Relaxed structures: P63/mmc MoS2(0001) on P-3m1 CaI2(0001)

13 cells of MoS2(0001) on 7 of CaI2(0001), with [2-750] along [5-4-10]; the film is strained by +3.4% and +3.4% in the plane and −1.3% along its normal. The learned potential PET-MAD placed the film on the substrate, for up to three pairs of terminations. DFT then relaxed up to 6 Å on each side of the interface, with the rest of the substrate held and the rest of the film rigid, and the same atoms of each slab alone.

The interface (21 Ca, 42 I, 52 Mo and 104 S atoms), relaxed in r2SCAN+rVV10:
219
Lattice="-2.2363 11.6202 0 -8.9453 -7.7468 0 0 0 56" pbc="T T F"
I -8.947 -2.585 6.778
I -4.475 -2.585 6.778
I -6.711 1.289 6.778
I -2.238 1.289 6.778
I -8.947 5.162 6.778
I -4.475 5.162 6.778
I -2.238 9.035 6.778
Ca -6.713 -3.878 8.544
Ca -8.949 -0.005 8.544
Ca -4.476 -0.005 8.544
Ca -6.713 3.868 8.544
Ca -2.24 3.868 8.544
Ca -4.476 7.742 8.544
Ca -2.24 11.615 8.544
I -8.946 -5.164 10.321
I -6.71 -1.291 10.321
I -2.237 -1.291 10.321
I -8.946 2.583 10.321
I -4.473 2.583 10.321
I -6.71 6.456 10.321
I -2.237 6.456 10.321
I -8.945 -2.582 13.785
I -4.473 -2.582 13.785
I -6.709 1.291 13.785
I -2.236 1.291 13.785
I -8.945 5.165 13.785
I -4.473 5.165 13.785
I -2.236 9.038 13.785
Ca -6.709 -3.873 15.565
Ca -8.945 0 15.565
Ca -4.473 0 15.565
Ca 0 0 15.565
Ca -6.709 3.873 15.565
Ca -2.236 3.873 15.565
Ca -4.473 7.747 15.565
I -8.945 -5.165 17.344
I -6.709 -1.291 17.344
I -2.236 -1.291 17.344
I -8.945 2.582 17.344
I -4.473 2.582 17.344
I -6.709 6.456 17.344
I -2.236 6.456 17.344
I -8.922 -2.574 20.781
I -4.463 -2.58 20.78
I -6.7 1.302 20.777
I -2.223 1.297 20.767
I -8.934 5.18 20.78
I -4.46 5.177 20.773
I -2.225 9.043 20.787
Ca -8.939 -7.734 22.546
Ca -4.463 0.013 22.538
Ca -6.688 3.889 22.543
Ca -2.222 3.874 22.535
Ca -6.695 -3.868 22.563
Ca -8.928 0.005 22.554
Ca -4.465 7.755 22.554
I -8.941 -5.155 24.326
I -6.678 -1.283 24.32
I -2.242 -1.276 24.313
I -8.927 2.608 24.296
I -4.452 2.593 24.321
I -2.225 6.442 24.304
I -6.696 6.462 24.333
S -8.254 -6.547 27.876
S -6.369 -3.852 27.857
S -9.637 -3.543 27.871
S -4.473 -1.173 27.864
S -7.757 -0.866 27.89
S -2.577 1.506 27.864
S -5.864 1.801 27.876
S -9.124 2.095 27.911
S -3.958 4.497 27.867
S -7.232 4.777 27.869
S -2.061 7.185 27.905
S -5.324 7.473 27.869
S -3.425 10.144 27.894
Mo -8.087 -4.648 29.386
Mo -2.925 -2.263 29.397
Mo -6.196 -1.967 29.389
Mo -9.465 -1.669 29.414
Mo -1.032 0.418 29.4
Mo -4.302 0.714 29.387
Mo -7.571 1.011 29.419
Mo -2.41 3.397 29.387
Mo -5.678 3.693 29.39
Mo -8.946 3.991 29.409
Mo -3.787 6.377 29.403
Mo -7.054 6.674 29.382
Mo -1.893 9.059 29.434
S -8.259 -6.528 30.921
S -6.365 -3.856 30.905
S -9.636 -3.566 30.917
S -4.477 -1.171 30.911
S -7.736 -0.883 30.931
S -2.585 1.512 30.912
S -5.84 1.81 30.921
S -9.112 2.111 30.947
S -3.959 4.484 30.914
S -7.219 4.793 30.915
S -2.072 7.162 30.943
S -5.342 7.469 30.915
S -3.453 10.159 30.934
S -8.09 -4.649 34.022
S -2.929 -2.265 34.022
S -6.198 -1.967 34.022
S -9.466 -1.669 34.022
S -1.037 0.416 34.022
S -4.306 0.714 34.022
S -7.574 1.012 34.022
S -2.413 3.396 34.022
S -5.682 3.694 34.022
S -8.95 3.992 34.022
S -3.789 6.375 34.022
S -7.058 6.673 34.022
S -1.897 9.057 34.022
Mo -8.261 -6.535 35.548
Mo -6.369 -3.854 35.548
Mo -9.638 -3.556 35.548
Mo -4.477 -1.172 35.548
Mo -7.745 -0.874 35.548
Mo -2.585 1.509 35.548
Mo -5.853 1.807 35.548
Mo -9.122 2.105 35.548
Mo -3.961 4.489 35.548
Mo -7.229 4.787 35.548
Mo -2.069 7.171 35.548
Mo -5.337 7.469 35.548
Mo -3.445 10.15 35.548
S -8.091 -4.649 37.076
S -2.93 -2.266 37.076
S -6.198 -1.968 37.076
S -9.467 -1.67 37.076
S -1.038 0.416 37.076
S -4.306 0.714 37.076
S -7.575 1.012 37.076
S -2.414 3.395 37.076
S -5.682 3.693 37.076
S -8.951 3.991 37.076
S -3.79 6.375 37.076
S -7.059 6.673 37.076
S -1.898 9.057 37.076
S -8.257 -6.527 40.144
S -6.364 -3.845 40.144
S -9.633 -3.547 40.144
S -4.472 -1.164 40.144
S -7.74 -0.866 40.144
S -2.58 1.518 40.144
S -5.848 1.816 40.144
S -9.117 2.114 40.144
S -3.956 4.497 40.144
S -7.224 4.795 40.144
S -2.064 7.179 40.144
S -5.332 7.477 40.144
S -3.44 10.159 40.144
Mo -8.085 -4.64 41.671
Mo -2.924 -2.256 41.671
Mo -6.193 -1.958 41.671
Mo -9.461 -1.66 41.671
Mo -1.032 0.425 41.671
Mo -4.3 0.723 41.671
Mo -7.569 1.021 41.671
Mo -2.408 3.405 41.671
Mo -5.676 3.703 41.671
Mo -8.945 4.001 41.671
Mo -3.784 6.384 41.671
Mo -7.053 6.682 41.671
Mo -1.892 9.066 41.671
S -8.258 -6.528 43.199
S -6.365 -3.846 43.199
S -9.634 -3.548 43.199
S -4.473 -1.164 43.199
S -7.742 -0.866 43.199
S -2.581 1.517 43.199
S -5.849 1.815 43.199
S -9.118 2.113 43.199
S -3.957 4.497 43.199
S -7.226 4.795 43.199
S -2.065 7.178 43.199
S -5.333 7.476 43.199
S -3.441 10.158 43.199
S -8.085 -4.635 46.232
S -2.925 -2.252 46.232
S -6.193 -1.954 46.232
S -9.462 -1.656 46.232
S -1.032 0.43 46.232
S -4.301 0.728 46.232
S -7.569 1.026 46.232
S -2.409 3.41 46.232
S -5.677 3.708 46.232
S -8.946 4.005 46.232
S -3.785 6.389 46.232
S -7.053 6.687 46.232
S -1.893 9.071 46.232
Mo -8.257 -6.523 47.76
Mo -6.365 -3.842 47.76
Mo -9.633 -3.544 47.76
Mo -4.473 -1.16 47.76
Mo -7.741 -0.862 47.76
Mo -2.58 1.522 47.76
Mo -5.849 1.82 47.76
Mo -9.117 2.118 47.76
Mo -3.956 4.501 47.76
Mo -7.225 4.799 47.76
Mo -2.064 7.183 47.76
Mo -5.333 7.481 47.76
Mo -3.44 10.162 47.76
S -8.085 -4.636 49.286
S -2.924 -2.252 49.286
S -6.193 -1.954 49.286
S -9.461 -1.656 49.286
S -1.032 0.429 49.286
S -4.301 0.727 49.286
S -7.569 1.025 49.286
S -2.408 3.409 49.286
S -5.677 3.707 49.286
S -8.945 4.005 49.286
S -3.784 6.388 49.286
S -7.053 6.686 49.286
S -1.892 9.07 49.286

The strained slab of P63/mmc MoS2(0001) alone (52 Mo and 104 S atoms), relaxed in r2SCAN+rVV10:
156
Lattice="-2.2363 11.6202 0 -8.9453 -7.7468 0 0 0 34.56" pbc="T T F"
S -8.261 -6.537 6.589
S -6.369 -3.855 6.589
S -9.637 -3.557 6.589
S -4.476 -1.173 6.589
S -7.745 -0.875 6.589
S -2.584 1.508 6.589
S -5.853 1.806 6.589
S -9.121 2.104 6.589
S -3.96 4.488 6.589
S -7.229 4.786 6.589
S -2.068 7.169 6.589
S -5.337 7.467 6.589
S -3.444 10.149 6.589
Mo -8.089 -4.65 8.111
Mo -2.928 -2.266 8.111
Mo -6.197 -1.968 8.111
Mo -9.465 -1.67 8.111
Mo -1.036 0.416 8.111
Mo -4.304 0.714 8.111
Mo -7.573 1.012 8.111
Mo -2.412 3.395 8.111
Mo -5.681 3.693 8.111
Mo -8.949 3.991 8.111
Mo -3.788 6.375 8.111
Mo -7.057 6.673 8.111
Mo -1.896 9.056 8.111
S -8.261 -6.537 9.633
S -6.369 -3.855 9.633
S -9.637 -3.557 9.633
S -4.476 -1.173 9.633
S -7.745 -0.875 9.633
S -2.584 1.508 9.633
S -5.852 1.806 9.633
S -9.121 2.104 9.633
S -3.96 4.488 9.633
S -7.229 4.786 9.633
S -2.068 7.169 9.633
S -5.337 7.467 9.633
S -3.444 10.149 9.633
S -8.091 -4.652 12.692
S -2.93 -2.268 12.692
S -6.198 -1.971 12.692
S -9.467 -1.673 12.692
S -1.038 0.413 12.692
S -4.306 0.711 12.692
S -7.574 1.009 12.692
S -2.414 3.393 12.692
S -5.682 3.691 12.692
S -8.951 3.989 12.692
S -3.79 6.372 12.692
S -7.058 6.67 12.692
S -1.898 9.054 12.692
Mo -8.262 -6.538 14.219
Mo -6.37 -3.857 14.219
Mo -9.638 -3.559 14.219
Mo -4.477 -1.175 14.219
Mo -7.746 -0.877 14.219
Mo -2.585 1.506 14.219
Mo -5.854 1.804 14.219
Mo -9.122 2.102 14.219
Mo -3.961 4.486 14.219
Mo -7.23 4.784 14.219
Mo -2.069 7.168 14.219
Mo -5.338 7.465 14.219
Mo -3.445 10.147 14.219
S -8.091 -4.652 15.747
S -2.931 -2.269 15.747
S -6.199 -1.971 15.747
S -9.467 -1.673 15.747
S -1.038 0.413 15.747
S -4.307 0.711 15.747
S -7.575 1.009 15.747
S -2.414 3.392 15.747
S -5.683 3.69 15.747
S -8.951 3.988 15.747
S -3.791 6.372 15.747
S -7.059 6.67 15.747
S -1.898 9.053 15.747
S -8.257 -6.53 18.815
S -6.365 -3.849 18.815
S -9.633 -3.551 18.815
S -4.473 -1.167 18.815
S -7.741 -0.869 18.815
S -2.58 1.515 18.815
S -5.849 1.812 18.815
S -9.117 2.111 18.815
S -3.957 4.494 18.815
S -7.225 4.792 18.815
S -2.064 7.176 18.815
S -5.333 7.474 18.815
S -3.44 10.155 18.815
Mo -8.085 -4.643 20.342
Mo -2.925 -2.26 20.342
Mo -6.193 -1.962 20.342
Mo -9.462 -1.664 20.342
Mo -1.032 0.422 20.342
Mo -4.301 0.72 20.342
Mo -7.569 1.018 20.342
Mo -2.409 3.402 20.342
Mo -5.677 3.7 20.342
Mo -8.945 3.998 20.342
Mo -3.785 6.381 20.342
Mo -7.053 6.679 20.342
Mo -1.893 9.063 20.342
S -8.258 -6.531 21.869
S -6.366 -3.849 21.869
S -9.634 -3.551 21.869
S -4.474 -1.167 21.869
S -7.742 -0.87 21.869
S -2.581 1.514 21.869
S -5.85 1.812 21.869
S -9.118 2.11 21.869
S -3.958 4.494 21.869
S -7.226 4.792 21.869
S -2.065 7.175 21.869
S -5.334 7.473 21.869
S -3.442 10.155 21.869
S -8.086 -4.638 24.903
S -2.925 -2.255 24.903
S -6.194 -1.957 24.903
S -9.462 -1.659 24.903
S -1.033 0.427 24.903
S -4.301 0.725 24.903
S -7.57 1.023 24.903
S -2.409 3.406 24.903
S -5.678 3.704 24.903
S -8.946 4.002 24.903
S -3.785 6.386 24.903
S -7.054 6.684 24.903
S -1.893 9.068 24.903
Mo -8.258 -6.526 26.431
Mo -6.365 -3.845 26.431
Mo -9.634 -3.547 26.431
Mo -4.473 -1.163 26.431
Mo -7.741 -0.865 26.431
Mo -2.581 1.518 26.431
Mo -5.849 1.817 26.431
Mo -9.118 2.114 26.431
Mo -3.957 4.498 26.431
Mo -7.225 4.796 26.431
Mo -2.065 7.18 26.431
Mo -5.333 7.478 26.431
Mo -3.441 10.159 26.431
S -8.085 -4.639 27.957
S -2.925 -2.255 27.957
S -6.193 -1.957 27.957
S -9.462 -1.659 27.957
S -1.032 0.426 27.957
S -4.301 0.724 27.957
S -7.569 1.022 27.957
S -2.409 3.406 27.957
S -5.677 3.704 27.957
S -8.946 4.002 27.957
S -3.785 6.385 27.957
S -7.053 6.683 27.957
S -1.893 9.067 27.957
